Relaxed surfaces of Mg3WO6 (R-3)

Miller indices refer to the conventional cell with roughly a = 8.6 Å, c = 10.2 Å. A slab's termination, or an adsorbate's site, needn't be the most stable one. Unless it was free, the lattice is the bulk crystal's, which may come from another functional.

A (11-20) slab (18 Mg, 36 O and 6 W atoms), relaxed in r2SCAN with the first 22 atoms held:
60
Lattice="6.0184 0 0 -0.3072 8.3963 0 0 0 27.5848" pbc="T T F"
O 0.368 5.245 11.596
O 3.442 0.966 11.68
Mg 1.446 1.565 12.248
Mg 4.419 2.633 12.224
O 2.423 3.232 12.792
O 5.19 7.35 12.876
Mg 3.122 7.609 13.046
O 2.374 5.786 13.431
O 5.651 1.651 13.497
Mg 0.173 5.521 13.593
O 1.801 0.176 13.77
O 4.663 4.229 13.752
W 0 0 14.391
W 2.856 4.198 14.391
O 1.048 4.167 15.029
O 3.91 8.22 15.012
Mg 5.539 2.875 15.189
O 0.06 6.745 15.284
O 3.337 2.61 15.351
Mg 2.589 0.787 15.736
O 0.521 1.047 15.905
O 3.288 5.164 15.989
O 3.145 5.008 7.56
Mg 1.461 5.644 8.206
Mg 4.022 6.545 8.282
O 5.405 3.022 8.64
O 2.183 7.396 8.561
Mg 3.326 3.447 8.714
O 2.484 1.648 9.108
O 5.65 5.802 9.062
O 4.813 0.008 9.298
Mg 0.297 1.319 9.398
O 1.679 4.253 9.643
W 2.991 0.094 10.006
W -0.145 4.114 10.094
O 4.092 4.088 10.716
O 0.889 8.381 10.714
Mg 5.408 7.03 10.9
O 3.248 6.84 10.977
O 0.161 2.501 11.053
Mg 2.441 5.032 11.453
Mg 4.349 6.708 16.428
Mg 1.163 5.641 16.594
O 2.363 7.355 17.07
O 5.341 3.218 17.251
Mg 3.287 3.453 17.416
O 2.546 1.576 17.79
O 5.515 5.954 17.788
Mg 0.346 1.499 17.977
O 1.65 4.446 18.076
O 4.798 0.302 18.341
W 2.655 8.296 18.579
W 5.801 4.191 18.924
O 4.018 4.205 19.377
Mg 5.411 7.11 19.395
O 1.006 8.297 19.351
O 0.351 2.673 19.636
Mg 2.398 5.261 19.728
O 3.331 7.008 19.786
O 0.424 5.445 20.176

A (01-12) slab (18 Mg, 36 O and 6 W atoms), relaxed in r2SCAN:
60
Lattice="6.0184 0 0 0 8.6192 0 0 0 26.4389" pbc="T T F"
O 5.688 3.131 7.455
O 3.028 7.525 7.517
Mg 4.03 2.184 7.838
O 4.998 5.769 7.924
O 2.182 1.551 7.969
Mg 4.995 7.66 8.04
Mg 3.06 5.672 8.52
O 3.676 3.754 8.938
W 5.612 4.275 8.851
O 0.666 7.933 8.937
W 2.387 8.605 8.915
O 4.381 0.635 8.974
O 1.328 4.939 9.046
Mg 2.088 2.961 9.876
O 2.957 7.054 10.022
O 0.071 2.835 10.107
Mg 5.804 0.867 10.383
O 2.056 0.942 10.55
O 5.219 5.22 10.605
Mg 0.929 6.404 10.628
O 5.766 7.757 11.547
O 2.853 3.318 11.649
Mg 3.968 6.459 11.641
Mg 5.108 3.564 11.842
O 4.869 1.526 12.189
O 1.956 5.887 12.235
Mg 2.806 1.332 12.408
O 3.606 7.99 13.053
W 5.404 0 13.219
O 0.585 3.67 13.216
W 2.395 4.31 13.219
O 4.205 4.95 13.223
O 1.183 0.63 13.386
Mg 1.984 7.287 14.031
O 2.833 2.732 14.203
O 5.939 7.093 14.25
Mg 5.7 5.055 14.597
Mg 0.822 2.161 14.798
O 1.937 5.301 14.79
O 5.042 0.862 14.892
Mg 3.861 2.215 15.81
O 5.589 3.399 15.833
O 2.733 7.677 15.889
Mg 5.004 7.752 16.055
O 4.719 5.784 16.332
O 1.833 1.565 16.417
Mg 2.702 5.658 16.563
O 3.462 3.68 17.393
W 2.402 0.014 17.524
O 4.124 0.687 17.502
O 1.114 4.865 17.501
O 0.409 7.984 17.465
W 5.196 4.344 17.588
Mg 1.73 2.947 17.919
Mg 5.813 0.959 18.399
O 5.81 2.85 18.514
O 2.608 7.068 18.47
Mg 0.76 6.435 18.601
O 1.762 1.094 18.922
O 5.12 5.488 18.984

A (11-20) slab (18 Mg, 36 O and 6 W atoms), relaxed in r2SCAN with the first 22 atoms held:
60
Lattice="6.0184 0 0 -0.3072 8.3963 0 0 0 27.645" pbc="T T F"
Mg 1.293 5.763 11.68
Mg 4.265 6.831 11.656
O 2.269 7.43 12.224
O 5.343 3.152 12.308
Mg 3.276 3.411 12.478
O 2.527 1.588 12.863
O 5.497 5.849 12.929
Mg 0.326 1.323 13.024
O 4.816 0.031 13.184
O 1.648 4.374 13.202
W 3.009 0 13.822
W -0.154 4.198 13.822
O 4.064 4.022 14.443
O 0.895 8.365 14.461
Mg 5.385 7.073 14.621
O 0.214 2.547 14.716
O 3.184 6.808 14.782
Mg 2.436 4.986 15.167
O 0.368 5.245 15.337
O 3.442 0.966 15.421
Mg 1.446 1.565 15.989
Mg 4.419 2.633 15.965
Mg 1.357 1.796 7.834
O 2.491 3.212 7.848
O 5.078 7.301 8.088
O 2.154 5.765 8.448
O 5.644 1.654 8.607
Mg 3.089 7.391 8.562
O 1.821 0.184 8.764
O 4.631 4.484 8.908
Mg 0.203 5.583 8.858
W 2.874 4.208 9.35
W 5.956 0.014 9.497
O 1.028 4.146 10.099
O 3.884 8.261 10.2
Mg 5.474 2.938 10.287
O 3.342 2.657 10.435
O 0.117 6.829 10.443
Mg 2.574 0.868 10.911
O 0.522 1.061 10.997
O 3.219 5.231 11.033
O 2.492 3.165 16.612
O 5.189 7.336 16.647
Mg 3.137 7.528 16.734
O 5.594 1.568 17.202
O 2.37 5.739 17.21
O 1.827 0.135 17.445
Mg 0.237 5.458 17.358
O 4.683 4.25 17.546
W -0.245 8.382 18.147
W 2.838 4.188 18.295
O 1.08 3.912 18.737
Mg 5.508 2.813 18.787
O 3.891 8.213 18.881
O 0.067 6.742 19.038
Mg 2.622 1.005 19.083
O 3.558 2.632 19.197
O 0.633 1.096 19.557
O 3.22 5.184 19.797
Mg 4.354 6.6 19.811

A (12-32) slab (30 Mg, 60 O and 10 W atoms), relaxed in r2SCAN:
100
Lattice="8.4019 0 0 -0.2201 10.5101 0 0 0 28.2777" pbc="T T F"
O 3.884 2.252 7.363
Mg 3.484 0.411 7.965
O 2.71 8.972 8.006
O 7.772 1.973 8.455
O 4.908 4.572 8.588
Mg 6.674 3.495 8.732
O 4.865 9.992 8.746
W 3.8 3.159 8.918
O 2.095 3.917 8.88
Mg 6.585 0.656 9.187
O 5.418 7.449 9.289
W 3.892 8.452 9.267
O 2.679 1.383 9.468
Mg 0.919 2.342 9.462
O 5.334 2.205 9.609
Mg 1.373 5.538 9.67
O 2.902 6.832 9.707
O 7.878 4.627 9.761
O 7.65 9.666 9.921
Mg 7.061 7.715 10.417
Mg 4.516 5.721 10.481
O 3.856 3.809 10.925
O 0.36 6.737 10.937
O 3.504 9.122 10.947
Mg 2.437 0.333 11.087
O 0.593 1.379 11.265
O 6.35 0.716 11.527
O 6.234 6.108 11.462
Mg 5.197 2.418 11.604
W 7.805 5.014 11.642
Mg 1.979 7.652 11.691
W 7.748 10.302 11.658
O 1.106 4.324 11.855
O 1.049 9.43 11.992
O 6.922 3.457 12.112
O 6.697 8.752 12.158
O 3.782 0.936 12.327
O 3.472 6.262 12.299
Mg 4.893 9.861 12.471
Mg 2.918 4.191 12.67
Mg 0.224 2.354 13.054
Mg 6.437 7.231 13.419
O 7.789 5.621 13.461
O 8.118 0.31 13.556
O 4.619 3.093 13.573
O 4.514 8.384 13.74
O 2.065 2.544 13.792
O 1.855 7.663 13.852
W 3.651 1.536 14.139
W 3.541 6.791 14.139
Mg 0.871 9.42 14.111
Mg 6.21 4.162 14.167
O 5.227 5.918 14.426
O 5.237 0.528 14.486
O 2.568 5.197 14.538
O 7.586 2.762 14.722
O 2.463 10.488 14.705
O 7.695 7.961 14.817
Mg 0.644 6.351 14.859
Mg 7.078 0.718 15.224
Mg 4.164 9.391 15.608
Mg 2.188 3.72 15.807
O 3.52 2.135 15.951
O 3.609 7.32 15.979
O 0.385 4.829 16.12
O 0.159 10.125 16.165
O 6.033 4.151 16.286
O 5.975 9.258 16.423
W 7.736 3.28 16.619
Mg 5.102 5.929 16.587
W 7.679 8.568 16.635
Mg 2.104 0.654 16.674
O 0.951 2.355 16.751
O 0.848 7.474 16.815
O 6.708 1.693 17.013
Mg 4.865 2.739 17.191
O 3.578 4.459 17.331
O 6.722 6.844 17.341
O 3.225 9.773 17.353
Mg 2.566 7.861 17.797
Mg 0.021 5.867 17.861
O 7.833 3.915 18.357
O 7.606 8.955 18.517
O 4.18 6.749 18.571
Mg 5.708 8.043 18.608
O 1.968 0.866 18.669
Mg 6.383 0.73 18.816
O 4.623 1.688 18.81
W 3.19 5.13 19.011
O 1.663 6.132 18.989
Mg 0.717 2.415 19.09
O 4.987 9.664 19.398
W 3.282 10.423 19.36
O 2.217 3.589 19.531
Mg 0.408 10.087 19.546
O 2.173 9.01 19.689
O 7.931 1.098 19.823
Mg 3.817 2.66 20.313
O 4.372 4.61 20.272
O 3.417 0.819 20.914

A (21-34) slab (36 Mg, 72 O and 12 W atoms), relaxed in r2SCAN:
120
Lattice="6.0184 0 0 0.3072 19.1744 0 0 0 25.0918" pbc="T T F"
O 2.94 1.47 6.669
O 0.382 8.145 7.265
O 4.028 9.365 7.432
Mg 4.431 2.573 7.509
Mg 0.445 6.086 7.546
O 5.461 11.482 7.498
O 2.321 6.291 7.589
O 4.014 17.687 7.637
O 1.517 18.561 7.636
O 5.948 3.993 7.731
O 5.867 15.331 7.736
O 3.396 13.203 7.813
W 2.927 0.095 7.856
Mg 2.468 8.208 7.896
W 5.781 9.741 7.961
Mg 3.314 11.236 7.959
Mg 5.598 13.494 8.109
Mg 1.223 16.584 8.071
O 1.617 10.189 8.288
O 4.604 0.874 8.448
Mg 4.575 16.204 8.878
O 2.609 15.513 9.071
O 3.867 3.623 9.167
Mg 3.126 5.613 9.163
O 5.245 5.997 9.234
Mg 0.185 0.227 9.3
O 1.102 13.043 9.388
W 2.907 13.73 9.52
O 2.26 0.58 9.593
W 5.752 4.111 9.616
O 5.489 9.565 9.743
O 6.261 17.349 9.7
O 3.113 7.717 9.807
O 3.326 11.733 9.931
O 0.29 2.352 9.972
Mg 2.356 2.632 10.027
O 1.505 4.663 10.042
O 4.67 14.136 9.999
Mg 1.409 11.136 10.237
Mg 5.178 7.642 10.342
O 4.055 17.022 11.148
Mg 6.235 13.784 11.207
O 5.126 0.137 11.275
Mg 4.283 10.613 11.255
O 0.806 7.306 11.357
O 2.364 13.961 11.422
Mg 3.319 19.082 11.409
O 5.275 4.282 11.451
O 2.217 9.791 11.473
W 5.845 17.467 11.532
O 3.215 2.004 11.624
W 2.592 7.952 11.621
O 6.067 11.709 11.626
Mg 5.291 2.06 11.837
O 0.375 15.7 11.925
Mg 2.458 16.001 11.92
Mg 1.141 5.344 12.044
O 3.128 6.19 12.008
O 4.423 8.517 12.018
O 1.682 17.985 11.977
Mg 4.109 4.837 13.048
O 0.828 1.664 13.074
O 2.123 3.99 13.083
O 3.876 11.369 13.115
Mg 3.099 13.354 13.172
O 5.182 13.655 13.167
Mg 5.978 8.12 13.254
W 2.658 2.229 13.471
O 2.036 8.177 13.467
O 5.509 17.646 13.466
O 3.033 0.389 13.619
O 5.993 5.899 13.641
W 5.731 11.888 13.56
O 4.445 2.875 13.735
Mg 2.238 10.273 13.683
O 3.194 15.394 13.67
O 6.142 10.043 13.816
Mg 1.275 18.741 13.837
O 1.502 12.333 13.944
Mg 5.34 15.571 13.884
Mg 0.072 2.539 14.75
Mg 4.149 18.219 14.855
O 3.745 5.518 15.05
Mg 2.894 7.549 15.065
O 4.96 7.828 15.119
O 0.887 15.219 15.093
O 2.231 17.622 15.161
O 5.78 0.616 15.349
O 2.138 2.464 15.285
O 5.315 12.006 15.392
W 5.517 6.069 15.475
O 2.99 9.601 15.499
W 2.651 15.625 15.572
O 4.456 16.312 15.704
Mg 5.065 9.953 15.792
O 6.024 4.183 15.858
Mg 2.125 4.568 15.929
O 1.384 6.557 15.925
O 2.948 13.842 16.021
Mg 0.983 13.151 16.214
O 0.647 9.306 16.644
O 3.941 19.166 16.804
Mg 4.335 12.771 17.021
Mg 5.977 15.861 16.982
W 5.488 0.439 17.131
Mg 2.243 18.118 17.133
Mg 2.783 1.972 17.195
W 2.323 10.085 17.236
O 2.161 16.152 17.279
O 5.32 6.188 17.361
O 5.709 14.023 17.356
O 2.929 3.889 17.503
Mg 4.805 4.095 17.546
O 4.04 10.794 17.456
O 1.544 11.668 17.455
Mg 0.82 7.607 17.582
O 6.115 17.873 17.594
O 1.223 0.815 17.66
O 4.869 2.036 17.826
O 2.31 8.71 18.423
